Relaxed structures from a DFT study of a neutral Sn atom on Si's site in clean Si(001)-2×1, strained by −1.5% in its plane

They can include metastable forms and reference structures, such as a clean host or a free molecule. Learned potentials proposed many of the starting structures, and made any amorphous part.

A slab (H32Si223Sn), relaxed in r2SCAN+rVV10 with the first 64 atoms held:
256
Lattice="15.1441 0 0 0 15.1441 0 0 0 32.5" pbc="T T F"
H 1.122 1.893 6
H 2.664 1.893 6
H 4.908 1.893 6
H 6.45 1.893 6
H 8.694 1.893 6
H 10.236 1.893 6
H 12.48 1.893 6
H 14.022 1.893 6
H 1.122 5.679 6
H 2.664 5.679 6
H 4.908 5.679 6
H 6.45 5.679 6
H 8.694 5.679 6
H 10.236 5.679 6
H 12.48 5.679 6
H 14.022 5.679 6
H 1.122 9.465 6
H 2.664 9.465 6
H 4.908 9.465 6
H 6.45 9.465 6
H 8.694 9.465 6
H 10.236 9.465 6
H 12.48 9.465 6
H 14.022 9.465 6
H 1.122 13.251 6
H 2.664 13.251 6
H 4.908 13.251 6
H 6.45 13.251 6
H 8.694 13.251 6
H 10.236 13.251 6
H 12.48 13.251 6
H 14.022 13.251 6
Si 0 1.893 6.98
Si 3.786 1.893 6.98
Si 7.572 1.893 6.98
Si 11.358 1.893 6.98
Si 0 5.679 6.98
Si 3.786 5.679 6.98
Si 7.572 5.679 6.98
Si 11.358 5.679 6.98
Si 0 9.465 6.98
Si 3.786 9.465 6.98
Si 7.572 9.465 6.98
Si 11.358 9.465 6.98
Si 0 13.251 6.98
Si 3.786 13.251 6.98
Si 7.572 13.251 6.98
Si 11.358 13.251 6.98
Si 0 0 8.354
Si 3.786 0 8.354
Si 7.572 0 8.354
Si 11.358 0 8.354
Si 0 3.786 8.354
Si 3.786 3.786 8.354
Si 7.572 3.786 8.354
Si 11.358 3.786 8.354
Si 0 7.572 8.354
Si 3.786 7.572 8.354
Si 7.572 7.572 8.354
Si 11.358 7.572 8.354
Si 0 11.358 8.354
Si 3.786 11.358 8.354
Si 7.572 11.358 8.354
Si 11.358 11.358 8.354
Si 5.68 -0.001 9.731
Si 9.465 -0.001 9.723
Si 1.892 3.786 9.723
Si 5.679 3.785 9.731
Si 9.465 3.785 9.723
Si 13.252 3.786 9.73
Si 1.893 7.573 9.722
Si 5.679 7.573 9.731
Si 9.465 7.573 9.723
Si 13.252 7.573 9.73
Si 1.891 11.363 9.72
Si 5.679 11.359 9.731
Si 9.464 11.359 9.723
Si 13.253 11.362 9.728
Si 1.891 15.14 9.72
Si 13.253 15.14 9.728
Si 1.886 1.887 11.086
Si 5.679 1.892 11.107
Si 9.465 1.892 11.094
Si 13.258 1.887 11.1
Si 1.892 5.679 11.093
Si 5.678 5.679 11.107
Si 9.466 5.679 11.093
Si 13.253 5.679 11.107
Si 1.886 9.471 11.086
Si 5.679 9.467 11.107
Si 9.465 9.467 11.094
Si 13.258 9.471 11.1
Si 1.894 13.251 11.097
Si 5.679 13.251 11.11
Si 9.465 13.251 11.097
Si 13.251 13.251 11.111
Si 0.009 1.89 12.476
Si 3.768 1.881 12.462
Si 7.58 1.893 12.477
Si 11.36 1.882 12.462
Si 0.009 5.679 12.478
Si 3.776 5.68 12.474
Si 7.58 5.679 12.473
Si 11.352 5.679 12.474
Si 0.009 9.467 12.476
Si 3.768 9.478 12.461
Si 7.58 9.465 12.477
Si 11.36 9.477 12.462
Si 0.009 13.251 12.478
Si 3.779 13.251 12.48
Si 7.58 13.251 12.48
Si 11.349 13.251 12.48
Si 3.761 3.77 13.829
Si 11.365 3.77 13.83
Si 3.752 7.59 13.829
Si 11.357 7.589 13.829
Si 0.009 -0.001 13.854
Si 3.768 0 13.854
Si 7.58 0 13.855
Si 11.341 0.001 13.854
Si 0.019 3.784 13.852
Si 7.59 3.788 13.85
Si 0.01 7.573 13.853
Si 7.581 7.57 13.851
Si 0.018 11.358 13.854
Si 3.777 11.358 13.855
Si 7.589 11.357 13.855
Si 11.35 11.358 13.854
Si 5.673 0.001 15.205
Si 13.246 -0.001 15.203
Si 5.662 3.764 15.17
Si 9.493 3.764 15.224
Si 13.258 3.784 15.2
Si 5.651 7.597 15.17
Si 9.483 7.594 15.224
Si 13.248 7.574 15.2
Si 5.685 11.357 15.207
Si 13.257 11.359 15.203
Si 1.888 -0.001 15.257
Si 9.459 0.001 15.258
Si 1.898 3.785 15.255
Si 1.888 7.573 15.256
Si 1.898 11.358 15.257
Si 9.469 11.357 15.258
Si 5.543 5.681 16.465
Si 9.599 5.679 16.544
Si 1.892 1.893 16.643
Si 5.675 1.895 16.572
Si 9.465 1.895 16.646
Si 13.252 1.892 16.567
Si 1.878 5.678 16.646
Si 13.273 5.679 16.566
Si 1.893 9.465 16.643
Si 5.678 9.464 16.575
Si 9.466 9.464 16.647
Si 13.253 9.466 16.567
Si 1.894 13.251 16.646
Si 5.68 13.252 16.572
Si 9.465 13.251 16.644
Si 13.251 13.251 16.57
Si 3.822 1.89 17.984
Si 7.53 1.86 17.986
Si 11.397 1.889 17.979
Si 15.106 1.893 17.981
Si 3.794 5.68 17.984
Sn 7.533 5.682 17.994
Si 11.434 5.679 17.98
Si 15.108 5.677 17.986
Si 3.823 9.466 17.985
Si 7.534 9.501 17.99
Si 11.399 9.467 17.98
Si 15.107 9.465 17.981
Si 15.106 13.25 17.984
Si 3.825 13.251 17.985
Si 7.535 13.252 17.986
Si 11.395 13.251 17.983
Si 3.869 -0.001 19.363
Si 11.439 0 19.359
Si 15.11 0.001 19.358
Si 3.823 3.782 19.359
Si 11.389 3.782 19.353
Si 15.061 3.782 19.361
Si 3.875 7.575 19.361
Si 11.443 7.576 19.355
Si 15.113 7.573 19.358
Si 3.82 11.359 19.361
Si 7.488 11.378 19.368
Si 11.39 11.358 19.358
Si 15.061 11.356 19.36
Si 7.536 15.129 19.364
Si 7.48 3.646 19.472
Si 7.542 7.716 19.478
Si 1.92 0.001 20.619
Si 9.493 0.007 20.621
Si 1.867 3.784 20.617
Si 1.925 7.575 20.618
Si 1.864 11.358 20.619
Si 9.439 11.36 20.624
Si 9.458 3.764 20.65
Si 9.525 7.604 20.661
Si 13.28 0 20.843
Si 13.215 3.781 20.844
Si 13.282 7.572 20.843
Si 13.217 11.354 20.844
Si 5.707 -0.001 20.855
Si 5.619 3.758 20.893
Si 5.686 7.599 20.892
Si 5.643 11.359 20.856
Si 1.897 1.893 21.975
Si 9.49 1.882 22.005
Si 1.895 5.68 21.966
Si 9.463 5.681 21.97
Si 1.898 9.467 21.974
Si 9.491 9.491 22.015
Si 1.887 13.252 21.97
Si 9.462 13.258 21.966
Si 5.662 1.872 22.302
Si 13.248 1.888 22.264
Si 5.68 5.678 22.274
Si 13.248 5.676 22.255
Si 5.662 9.484 22.301
Si 13.252 9.463 22.263
Si 13.244 13.249 22.254
Si 5.672 13.251 22.272
Si 0.1 2.005 23.521
Si 7.677 2.001 23.541
Si 0.1 5.565 23.516
Si 7.68 5.57 23.53
Si 3.678 5.785 23.529
Si 11.255 5.778 23.521
Si 0.103 9.578 23.523
Si 7.674 9.589 23.546
Si 0.09 13.138 23.518
Si 7.676 13.14 23.525
Si 3.67 13.358 23.533
Si 11.249 13.353 23.516
Si 3.668 1.761 23.557
Si 11.273 1.756 23.561
Si 3.67 9.361 23.556
Si 11.284 9.351 23.571
Si 2.785 3.778 24.274
Si 10.379 3.768 24.278
Si 0.985 7.57 24.267
Si 8.565 7.579 24.274
Si 10.376 11.348 24.286
Si 2.768 11.361 24.286
Si 0.977 15.139 24.27
Si 8.57 15.14 24.28
Si 0.571 3.787 25.019
Si 8.165 3.788 25.028
Si 3.192 7.562 25.031
Si 10.777 7.551 25.03
Si 0.553 11.362 25.025
Si 8.157 11.371 25.041
Si 3.179 15.126 25.045
Si 10.782 15.113 25.047

A slab (H32Si223Sn), relaxed in r2SCAN+rVV10 with the first 64 atoms held:
256
Lattice="15.1441 0 0 0 15.1441 0 0 0 32.5" pbc="T T F"
H 1.122 1.893 6
H 2.664 1.893 6
H 4.908 1.893 6
H 6.45 1.893 6
H 8.694 1.893 6
H 10.236 1.893 6
H 12.48 1.893 6
H 14.022 1.893 6
H 1.122 5.679 6
H 2.664 5.679 6
H 4.908 5.679 6
H 6.45 5.679 6
H 8.694 5.679 6
H 10.236 5.679 6
H 12.48 5.679 6
H 14.022 5.679 6
H 1.122 9.465 6
H 2.664 9.465 6
H 4.908 9.465 6
H 6.45 9.465 6
H 8.694 9.465 6
H 10.236 9.465 6
H 12.48 9.465 6
H 14.022 9.465 6
H 1.122 13.251 6
H 2.664 13.251 6
H 4.908 13.251 6
H 6.45 13.251 6
H 8.694 13.251 6
H 10.236 13.251 6
H 12.48 13.251 6
H 14.022 13.251 6
Si 0 1.893 6.98
Si 3.786 1.893 6.98
Si 7.572 1.893 6.98
Si 11.358 1.893 6.98
Si 0 5.679 6.98
Si 3.786 5.679 6.98
Si 7.572 5.679 6.98
Si 11.358 5.679 6.98
Si 0 9.465 6.98
Si 3.786 9.465 6.98
Si 7.572 9.465 6.98
Si 11.358 9.465 6.98
Si 0 13.251 6.98
Si 3.786 13.251 6.98
Si 7.572 13.251 6.98
Si 11.358 13.251 6.98
Si 0 0 8.354
Si 3.786 0 8.354
Si 7.572 0 8.354
Si 11.358 0 8.354
Si 0 3.786 8.354
Si 3.786 3.786 8.354
Si 7.572 3.786 8.354
Si 11.358 3.786 8.354
Si 0 7.572 8.354
Si 3.786 7.572 8.354
Si 7.572 7.572 8.354
Si 11.358 7.572 8.354
Si 0 11.358 8.354
Si 3.786 11.358 8.354
Si 7.572 11.358 8.354
Si 11.358 11.358 8.354
Si 5.679 -0.001 9.731
Si 9.464 -0.001 9.723
Si 1.893 3.785 9.722
Si 5.679 3.785 9.731
Si 9.465 3.785 9.723
Si 13.252 3.785 9.73
Si 1.892 7.572 9.723
Si 5.679 7.573 9.731
Si 9.465 7.573 9.723
Si 13.252 7.573 9.73
Si 1.891 11.363 9.72
Si 5.68 11.359 9.731
Si 9.465 11.359 9.723
Si 13.253 11.362 9.728
Si 1.891 15.14 9.72
Si 13.253 15.14 9.728
Si 1.886 1.887 11.085
Si 5.679 1.892 11.108
Si 9.465 1.891 11.094
Si 13.258 1.887 11.1
Si 1.892 5.679 11.093
Si 5.678 5.679 11.107
Si 9.466 5.679 11.094
Si 13.253 5.679 11.107
Si 1.887 9.471 11.086
Si 5.679 9.467 11.108
Si 9.465 9.467 11.094
Si 13.258 9.471 11.1
Si 1.894 13.251 11.097
Si 5.679 13.251 11.11
Si 9.465 13.251 11.097
Si 13.251 13.251 11.111
Si 0.009 1.891 12.476
Si 3.768 1.881 12.461
Si 7.58 1.893 12.478
Si 11.36 1.881 12.462
Si 0.009 5.679 12.478
Si 3.776 5.679 12.474
Si 7.58 5.678 12.473
Si 11.353 5.679 12.474
Si 0.009 9.467 12.476
Si 3.768 9.478 12.461
Si 7.58 9.465 12.478
Si 11.359 9.477 12.462
Si 0.008 13.251 12.478
Si 3.779 13.252 12.48
Si 7.58 13.251 12.48
Si 11.349 13.252 12.48
Si 3.752 3.769 13.829
Si 11.357 3.77 13.829
Si 3.761 7.589 13.829
Si 7.59 7.569 13.85
Si 11.365 7.589 13.83
Si 0.018 -0.001 13.854
Si 3.778 0.001 13.855
Si 7.589 0.001 13.855
Si 11.35 0 13.854
Si 0.01 3.784 13.853
Si 7.581 3.788 13.851
Si 0.019 7.573 13.852
Si 0.009 11.358 13.854
Si 3.768 11.359 13.854
Si 7.58 11.357 13.856
Si 11.341 11.358 13.854
Si 5.685 0.002 15.207
Si 13.257 -0.001 15.203
Si 5.652 3.761 15.17
Si 9.483 3.764 15.224
Si 13.248 3.784 15.201
Si 5.662 7.595 15.17
Si 9.493 7.594 15.224
Si 13.259 7.574 15.2
Si 5.673 11.357 15.205
Si 13.246 11.359 15.203
Si 1.899 0 15.257
Si 9.47 0.001 15.258
Si 1.888 3.786 15.256
Si 1.898 7.573 15.255
Si 1.888 11.359 15.257
Si 9.459 11.357 15.258
Si 5.542 5.678 16.465
Si 9.599 5.679 16.544
Si 1.893 1.893 16.643
Si 5.678 1.894 16.575
Si 9.466 1.894 16.647
Si 13.253 1.892 16.567
Si 1.878 5.68 16.645
Si 13.273 5.679 16.566
Si 1.892 9.466 16.643
Si 5.675 9.463 16.572
Si 9.465 9.463 16.646
Si 13.252 9.465 16.567
Si 1.894 13.252 16.645
Si 5.68 13.251 16.572
Si 9.465 13.251 16.644
Si 13.251 13.251 16.57
Si 3.822 1.891 17.985
Si 7.534 1.858 17.991
Si 11.398 1.89 17.98
Si 15.107 1.894 17.982
Si 3.794 5.678 17.984
Sn 7.532 5.676 17.994
Si 11.434 5.678 17.979
Si 15.108 5.682 17.986
Si 3.822 9.468 17.984
Si 7.531 9.498 17.986
Si 11.397 9.468 17.98
Si 15.106 9.466 17.981
Si 3.825 13.251 17.985
Si 7.535 13.251 17.986
Si 11.396 13.25 17.982
Si 15.106 13.253 17.984
Si 3.82 -0.001 19.362
Si 11.389 -0.001 19.358
Si 15.061 0.003 19.36
Si 3.875 3.783 19.361
Si 11.443 3.782 19.355
Si 15.113 3.786 19.358
Si 3.823 7.576 19.359
Si 11.389 7.575 19.353
Si 15.061 7.576 19.361
Si 3.869 11.359 19.363
Si 7.537 11.374 19.363
Si 11.439 11.358 19.359
Si 15.11 11.358 19.357
Si 7.487 15.125 19.368
Si 7.543 3.643 19.478
Si 7.48 7.713 19.472
Si 1.864 0.002 20.619
Si 1.925 3.786 20.618
Si 1.867 7.576 20.618
Si 9.494 11.35 20.621
Si 1.92 11.359 20.618
Si 9.439 15.14 20.624
Si 9.526 3.753 20.661
Si 9.457 7.592 20.651
Si 13.217 0.003 20.843
Si 13.282 3.787 20.843
Si 13.215 7.577 20.844
Si 13.28 11.359 20.843
Si 5.643 -0.001 20.856
Si 5.686 3.76 20.892
Si 5.619 7.6 20.893
Si 5.707 11.36 20.855
Si 1.898 1.894 21.975
Si 9.491 1.866 22.014
Si 1.895 5.681 21.967
Si 9.463 5.675 21.973
Si 1.897 9.468 21.975
Si 9.489 9.475 22.005
Si 9.462 13.243 21.968
Si 1.888 13.252 21.97
Si 5.661 1.875 22.301
Si 13.252 1.895 22.262
Si 5.68 5.68 22.274
Si 13.248 5.682 22.255
Si 5.662 9.486 22.302
Si 13.247 9.47 22.264
Si 5.672 13.251 22.271
Si 13.243 13.253 22.254
Si 0.101 1.778 23.523
Si 7.674 1.771 23.544
Si 3.679 5.573 23.53
Si 11.256 5.581 23.523
Si 0.1 5.79 23.516
Si 7.678 5.79 23.533
Si 0.1 9.352 23.521
Si 7.677 9.359 23.539
Si 3.671 13.143 23.534
Si 11.25 13.149 23.518
Si 0.09 13.361 23.517
Si 7.675 13.363 23.527
Si 3.669 1.997 23.555
Si 11.283 2.007 23.569
Si 3.668 9.598 23.556
Si 11.273 9.602 23.56
Si 10.376 0.011 24.285
Si 0.983 3.785 24.268
Si 8.565 3.781 24.274
Si 2.788 7.579 24.276
Si 10.377 7.591 24.277
Si 0.977 11.36 24.271
Si 8.569 11.363 24.281
Si 2.768 15.141 24.285
Si 3.191 3.795 25.032
Si 10.777 3.807 25.03
Si 0.574 7.569 25.017
Si 8.163 7.573 25.029
Si 3.18 11.376 25.046
Si 10.782 11.389 25.048
Si 0.554 15.138 25.024
Si 8.157 15.135 25.04

A slab (H32Si223Sn), relaxed in r2SCAN+rVV10 with the first 64 atoms held:
256
Lattice="15.1441 0 0 0 15.1441 0 0 0 32.5" pbc="T T F"
H 1.122 1.893 6
H 2.664 1.893 6
H 4.908 1.893 6
H 6.45 1.893 6
H 8.694 1.893 6
H 10.236 1.893 6
H 12.48 1.893 6
H 14.022 1.893 6
H 1.122 5.679 6
H 2.664 5.679 6
H 4.908 5.679 6
H 6.45 5.679 6
H 8.694 5.679 6
H 10.236 5.679 6
H 12.48 5.679 6
H 14.022 5.679 6
H 1.122 9.465 6
H 2.664 9.465 6
H 4.908 9.465 6
H 6.45 9.465 6
H 8.694 9.465 6
H 10.236 9.465 6
H 12.48 9.465 6
H 14.022 9.465 6
H 1.122 13.251 6
H 2.664 13.251 6
H 4.908 13.251 6
H 6.45 13.251 6
H 8.694 13.251 6
H 10.236 13.251 6
H 12.48 13.251 6
H 14.022 13.251 6
Si 0 1.893 6.98
Si 3.786 1.893 6.98
Si 7.572 1.893 6.98
Si 11.358 1.893 6.98
Si 0 5.679 6.98
Si 3.786 5.679 6.98
Si 7.572 5.679 6.98
Si 11.358 5.679 6.98
Si 0 9.465 6.98
Si 3.786 9.465 6.98
Si 7.572 9.465 6.98
Si 11.358 9.465 6.98
Si 0 13.251 6.98
Si 3.786 13.251 6.98
Si 7.572 13.251 6.98
Si 11.358 13.251 6.98
Si 0 0 8.354
Si 3.786 0 8.354
Si 7.572 0 8.354
Si 11.358 0 8.354
Si 0 3.786 8.354
Si 3.786 3.786 8.354
Si 7.572 3.786 8.354
Si 11.358 3.786 8.354
Si 0 7.572 8.354
Si 3.786 7.572 8.354
Si 7.572 7.572 8.354
Si 11.358 7.572 8.354
Si 0 11.358 8.354
Si 3.786 11.358 8.354
Si 7.572 11.358 8.354
Si 11.358 11.358 8.354
Si 1.893 0 9.725
Si 5.678 0 9.733
Si 9.466 0 9.725
Si 13.251 0 9.732
Si 1.893 3.787 9.726
Si 5.67 3.772 9.72
Si 9.473 3.772 9.713
Si 13.251 3.787 9.734
Si 1.894 7.572 9.727
Si 5.68 7.572 9.732
Si 9.464 7.572 9.724
Si 13.251 7.572 9.734
Si 1.893 11.357 9.726
Si 5.671 11.372 9.72
Si 9.473 11.372 9.713
Si 13.251 11.357 9.734
Si 1.892 1.893 11.098
Si 5.679 1.89 11.114
Si 9.465 1.89 11.101
Si 13.252 1.893 11.112
Si 1.893 5.679 11.1
Si 5.658 5.66 11.086
Si 9.486 5.66 11.072
Si 13.251 5.68 11.115
Si 1.893 9.465 11.1
Si 5.658 9.485 11.086
Si 9.486 9.485 11.072
Si 13.25 9.465 11.115
Si 1.892 13.251 11.098
Si 5.679 13.254 11.114
Si 9.465 13.254 11.101
Si 13.252 13.251 11.112
Si 7.58 5.546 12.387
Si 7.58 9.597 12.387
Si 0.008 1.892 12.482
Si 3.777 1.892 12.482
Si 7.58 1.872 12.485
Si 11.352 1.892 12.482
Si 0.008 5.679 12.484
Si 3.777 5.677 12.487
Si 11.35 5.678 12.487
Si 0.008 9.464 12.484
Si 3.777 9.468 12.486
Si 11.35 9.467 12.487
Si 0.008 13.251 12.482
Si 3.777 13.253 12.482
Si 7.58 13.271 12.485
Si 11.351 13.252 12.482
Si 0.009 0 13.859
Si 3.768 0 13.86
Si 7.581 0 13.867
Si 11.342 0 13.86
Si 0.018 3.785 13.859
Si 3.774 3.784 13.86
Si 7.59 3.751 13.86
Si 11.353 3.784 13.86
Si 0.009 7.572 13.861
Si 3.731 7.572 13.863
Sn 7.583 7.572 13.875
Si 11.375 7.572 13.866
Si 0.018 11.358 13.859
Si 3.774 11.361 13.86
Si 7.59 11.392 13.86
Si 11.353 11.361 13.86
Si 5.671 0 15.213
Si 13.246 0 15.21
Si 5.681 3.787 15.208
Si 13.259 3.785 15.211
Si 13.265 7.572 15.215
Si 5.681 11.357 15.208
Si 13.259 11.359 15.211
Si 1.887 0 15.263
Si 9.463 0 15.265
Si 1.896 3.785 15.264
Si 9.474 3.787 15.262
Si 1.868 7.572 15.268
Si 5.531 7.572 15.32
Si 1.896 11.359 15.264
Si 9.474 11.357 15.262
Si 9.602 7.572 15.377
Si 5.677 1.895 16.577
Si 13.252 1.892 16.577
Si 5.654 5.654 16.613
Si 13.253 5.676 16.58
Si 5.654 9.49 16.613
Si 13.253 9.468 16.58
Si 5.677 13.249 16.577
Si 13.252 13.252 16.577
Si 1.892 1.892 16.651
Si 9.468 1.894 16.651
Si 1.892 5.676 16.654
Si 9.492 5.654 16.69
Si 1.892 9.468 16.654
Si 9.493 9.49 16.69
Si 9.467 13.25 16.651
Si 1.892 13.252 16.651
Si 3.822 1.893 17.992
Si 7.535 1.895 17.987
Si 11.399 1.892 17.992
Si 15.106 1.893 17.991
Si 3.807 5.66 18.019
Si 7.535 5.68 17.993
Si 11.417 5.66 18.019
Si 15.107 5.676 17.994
Si 3.807 9.483 18.019
Si 7.535 9.465 17.994
Si 11.417 9.483 18.019
Si 15.107 9.469 17.994
Si 3.822 13.251 17.992
Si 7.534 13.25 17.987
Si 11.399 13.251 17.992
Si 15.106 13.252 17.991
Si 3.868 0 19.367
Si 7.539 0 19.362
Si 11.444 -0.001 19.368
Si 15.112 0 19.367
Si 3.807 3.772 19.387
Si 7.49 3.785 19.367
Si 11.405 3.771 19.387
Si 15.06 3.783 19.371
Si 3.867 7.572 19.371
Si 7.54 7.572 19.369
Si 11.447 7.571 19.372
Si 15.111 7.573 19.365
Si 3.807 11.372 19.387
Si 7.489 11.359 19.367
Si 11.405 11.372 19.387
Si 15.06 11.362 19.371
Si 1.921 0.001 20.628
Si 9.494 -0.001 20.623
Si 1.855 3.779 20.64
Si 9.437 3.782 20.626
Si 1.919 7.573 20.628
Si 9.496 7.57 20.625
Si 1.854 11.368 20.641
Si 9.437 11.359 20.626
Si 5.712 0 20.85
Si 13.285 0 20.856
Si 5.649 3.783 20.855
Si 13.229 3.777 20.869
Si 5.71 7.572 20.854
Si 13.287 7.572 20.858
Si 5.649 11.361 20.855
Si 13.229 11.366 20.869
Si 1.888 1.888 21.989
Si 9.465 1.889 21.978
Si 1.891 5.68 21.981
Si 9.467 5.677 21.976
Si 1.891 9.466 21.98
Si 9.466 9.464 21.975
Si 1.888 13.26 21.991
Si 9.464 13.251 21.978
Si 5.681 1.891 22.268
Si 13.257 1.886 22.28
Si 5.68 5.678 22.267
Si 13.255 5.679 22.273
Si 5.68 9.466 22.267
Si 13.255 9.465 22.273
Si 5.681 13.253 22.268
Si 13.257 13.258 22.281
Si 3.688 1.779 23.535
Si 11.256 1.78 23.533
Si 0.104 1.997 23.549
Si 7.674 2.004 23.533
Si 0.103 5.565 23.54
Si 7.675 5.566 23.529
Si 3.685 5.792 23.531
Si 11.257 5.793 23.532
Si 3.685 9.354 23.531
Si 11.256 9.355 23.531
Si 0.104 9.575 23.539
Si 7.675 9.578 23.529
Si 7.674 13.141 23.532
Si 3.688 13.367 23.535
Si 11.255 13.368 23.534
Si 0.102 13.144 23.551
Si 8.563 0 24.277
Si 2.798 3.785 24.274
Si 10.369 3.787 24.275
Si 0.994 7.57 24.28
Si 8.563 7.572 24.272
Si 2.8 11.36 24.275
Si 10.366 11.361 24.272
Si 1.001 15.142 24.295
Si 3.218 0.001 25.041
Si 10.775 0.002 25.033
Si 0.588 3.785 25.036
Si 8.156 3.787 25.028
Si 3.208 7.572 25.03
Si 10.775 7.574 25.029
Si 0.589 11.355 25.036
Si 8.154 11.359 25.028
